Relaxed crystal structures

SrIrP (P213), relaxed in r2SCAN:
{"group": "P2_13", "cell": {"a": 6.342}, "sites": [["Sr", "4a", 0.1214, 0.1214, 0.1214], ["Ir", "4a", 0.4082, 0.4082, 0.4082], ["P", "4a", 0.8401, 0.8401, 0.8401]]}

BaIrSb (P213), relaxed in r2SCAN:
{"group": "P2_13", "cell": {"a": 7.059}, "sites": [["Ba", "4a", 0.1494, 0.1494, 0.1494], ["Ir", "4a", 0.4141, 0.4141, 0.4141], ["Sb", "4a", 0.8422, 0.8422, 0.8422]]}

RaIrSb (P213), relaxed in r2SCAN:
{"group": "P2_13", "cell": {"a": 7.142}, "sites": [["Ra", "4a", 0.1502, 0.1502, 0.1502], ["Ir", "4a", 0.4115, 0.4115, 0.4115], ["Sb", "4a", 0.8453, 0.8453, 0.8453]]}

BaIrSb (I41md), relaxed in r2SCAN:
{"group": "I4_1md", "cell": {"a": 4.783, "c": 14.971}, "sites": [["Ba", "4a", 0, 0, 0], ["Ir", "4a", 0, 0, 0.5966], ["Sb", "4a", 0, 0, 0.4227]]}

SrIrSb (I41md), relaxed in r2SCAN:
{"group": "I4_1md", "cell": {"a": 4.632, "c": 14.801}, "sites": [["Sr", "4a", 0, 0, 0], ["Ir", "4a", 0, 0, 0.5943], ["Sb", "4a", 0, 0, 0.4211]]}

BaIrBi (P213), relaxed in r2SCAN:
{"group": "P2_13", "cell": {"a": 7.219}, "sites": [["Ba", "4a", 0.1582, 0.1582, 0.1582], ["Ir", "4a", 0.4218, 0.4218, 0.4218], ["Bi", "4a", 0.8366, 0.8366, 0.8366]]}

RaIrSb (P213), relaxed in PBEsol:
{"group": "P2_13", "cell": {"a": 7.072}, "sites": [["Ra", "4a", 0.1511, 0.1511, 0.1511], ["Ir", "4a", 0.4141, 0.4141, 0.4141], ["Sb", "4a", 0.8445, 0.8445, 0.8445]]}
